Relaxed crystal structures

CaV2O6 (C2/m), relaxed in r2SCANh:
{"group": "C2/m", "cell": {"a": 10.121, "b": 3.631, "c": 7.109, "beta": 103.41}, "sites": [["Ca", "2a", 0, 0, 0], ["V", "4i", 0.2372, 0, 0.6712], ["O", "4i", 0.0925, 0, 0.7294], ["O", "4i", 0.2454, 0, 0.3964], ["O", "4i", 0.3609, 0, 0.8724]]}

SrCa(O2)2 (C2/m), relaxed in r2SCANh:
{"group": "C2/m", "cell": {"a": 7.536, "b": 3.388, "c": 7.469, "beta": 125.87}, "sites": [["Sr", "2a", 0, 0, 0], ["Ca", "2d", 0, 0.5, 0.5], ["O", "4i", 0.8151, 0, 0.1991], ["O", "4i", 0.7209, 0, 0.326]]}

Ca3Al2O6 (I4/mmm), relaxed in r2SCANh:
{"group": "I4/mmm", "cell": {"a": 3.646, "c": 18.867}, "sites": [["Ca", "2a", 0, 0, 0], ["Ca", "4e", 0, 0, 0.1829], ["Al", "4e", 0, 0, 0.3974], ["O", "4e", 0, 0, 0.3032], ["O", "8g", 0, 0.5, 0.0832]]}

Ca3Al2O6 (P21), relaxed in r2SCANh:
{"group": "P2_1", "cell": {"a": 6.222, "b": 4.767, "c": 10.147, "beta": 83.96}, "sites": [["Ca", "2a", 0.3676, 0.5274, 0.11], ["Ca", "2a", 0.6105, 1.0375, 0.245], ["Ca", "2a", 0.9194, 0.51, 0.3852], ["Al", "2a", 0.1527, 0.0695, -0.0285], ["Al", "2a", 0.6391, 0.055, 0.5346], ["O", "2a", 0.3644, 0.0147, 0.074], ["O", "2a", 0.2706, 0.0024, 0.8089], ["O", "2a", 0.1052, 0.4372, -0.0268], ["O", "2a", 0.7223, -0.0441, 0.6828], ["O", "2a", 0.854, 0.0067, 0.4093], ["O", "2a", 0.59, 0.4199, 0.5303]]}

Ca5ZnO6 (C2/m), relaxed in r2SCANh:
{"group": "C2/m", "cell": {"a": 5.76, "b": 9.995, "c": 5.748, "beta": 109.34}, "sites": [["Ca", "2a", 0, 0, 0], ["Ca", "4g", 0, 0.3361, 0], ["Ca", "4h", 0, 0.1672, 0.5], ["Zn", "2d", 0, 0.5, 0.5], ["O", "4i", 0.2595, 0, 0.7411], ["O", "8j", 0.2442, 0.3383, 0.7463]]}
